Relaxed structures: GaAs0.0625Sb0.9375/AlAs on In0.49Ga0.51As(001)

Each layer is strained to the substrate's lattice, and an alloy is one quasirandom cell.

Bulk GaAs0.0625Sb0.9375, strained in its (001) plane (GaAs0.0625Sb0.9375), relaxed in r2SCAN+rVV10:
{"group": "P-4m2", "cell": {"a": 8.293, "c": 12.542}, "sites": [["As", "1a", 0, 0, 0], ["Ga", "4j", 0, 0.2388, 0.1182], ["Ga", "4j", 0, 0.2501, 0.6252], ["Ga", "4k", 0.2483, 0.5, 0.373], ["Ga", "4k", 0.2499, 0.5, 0.8746], ["Sb", "1b", 0.5, 0.5, 0], ["Sb", "1c", 0.5, 0.5, 0.5], ["Sb", "1d", 0, 0, 0.5], ["Sb", "2g", 0, 0.5, 0.4999], ["Sb", "2g", 0, 0.5, 0.9996], ["Sb", "8l", 0.2475, 0.2481, 0.2479]]}

Bulk AlAs, strained in its (001) plane (AlAs), relaxed in r2SCAN+rVV10:
{"group": "I-4m2", "cell": {"a": 4.146, "c": 5.462}, "sites": [["Al", "2a", 0, 0, 0], ["As", "2d", 0, 0.5, 0.75]]}

A superlattice of the two layers (24 Al, 26 As, 24 Ga and 22 Sb atoms), relaxed in r2SCAN:
96
Lattice="8.2929 0 0 0 8.2929 0 0 0 35.228" pbc="T T T"
Ga 0.006 4.146 0.764
Ga 4.14 4.146 0.764
Ga 0.082 0 0.856
Ga 4.064 0 0.856
As 2.073 0 2.329
Sb 2.073 4.146 2.341
Sb 6.22 4.146 2.336
Sb 6.22 0 2.353
Ga 2.073 1.976 3.818
Ga 2.073 6.317 3.818
Ga 6.22 2.076 3.913
Ga 6.22 6.217 3.913
Sb 0.022 2.056 5.45
Sb 4.124 2.056 5.45
Sb 0.022 6.237 5.45
Sb 4.124 6.237 5.45
Ga 0 0 7.045
Ga 4.146 0 7.045
Ga 0.017 4.146 7.02
Ga 4.13 4.146 7.02
Sb 2.073 0 8.619
Sb 6.22 0 8.616
Sb 2.073 4.146 8.617
Sb 6.22 4.146 8.612
Ga 2.073 2.075 10.191
Ga 6.22 2.06 10.208
Ga 2.073 6.218 10.191
Ga 6.22 6.233 10.208
Sb 0.014 2.054 11.782
Sb 4.133 2.054 11.782
Sb 0.014 6.239 11.782
Sb 4.133 6.239 11.782
Ga 4.148 4.146 13.325
Ga 8.292 4.147 13.325
Ga 0.091 0 13.41
Ga 4.056 0 13.41
As 2.073 0 14.89
Sb 6.22 0 14.901
Sb 2.073 4.147 14.889
Sb 6.22 4.147 14.901
Ga 2.073 1.978 16.374
Ga 2.073 6.315 16.374
Ga 6.22 2.07 16.473
Ga 6.22 6.223 16.473
Sb 0.026 2.054 18.006
Sb 4.12 2.054 18.006
Sb 0.026 6.239 18.006
Sb 4.12 6.239 18.006
Al 0.002 0 19.635
Al 4.145 0 19.635
Al 0.024 4.146 19.598
Al 4.122 4.146 19.598
As 2.073 0 21.008
As 6.22 0 21
As 2.073 4.146 21.001
As 6.22 4.146 20.955
Al 2.073 2.074 22.369
Al 6.22 2.081 22.353
Al 2.073 6.218 22.369
Al 6.22 6.211 22.353
As 4.15 2.076 23.726
As 8.289 2.076 23.726
As 4.15 6.217 23.726
As 8.289 6.217 23.726
Al 4.149 0 25.092
Al 8.29 0 25.092
Al 4.147 4.146 25.096
Al 8.292 4.146 25.096
As 2.073 0 26.46
As 6.22 0 26.461
As 2.073 4.146 26.461
As 6.22 4.146 26.461
Al 2.073 2.075 27.83
Al 6.22 2.074 27.827
Al 2.073 6.218 27.83
Al 6.22 6.219 27.827
As 4.15 2.077 29.195
As 8.29 2.077 29.195
As 4.15 6.216 29.195
As 8.29 6.216 29.195
Al 4.148 0 30.555
Al 8.292 0 30.555
Al 4.154 4.146 30.57
Al 8.285 4.146 30.57
As 2.073 0 31.913
As 6.22 0 31.921
As 2.073 4.146 31.922
As 6.22 4.146 31.963
Al 2.073 2.07 33.278
Al 6.22 2.051 33.313
Al 2.073 6.223 33.278
Al 6.22 6.242 33.313
As 0.018 2.052 34.655
As 4.128 2.052 34.655
As 0.018 6.241 34.655
As 4.128 6.241 34.655
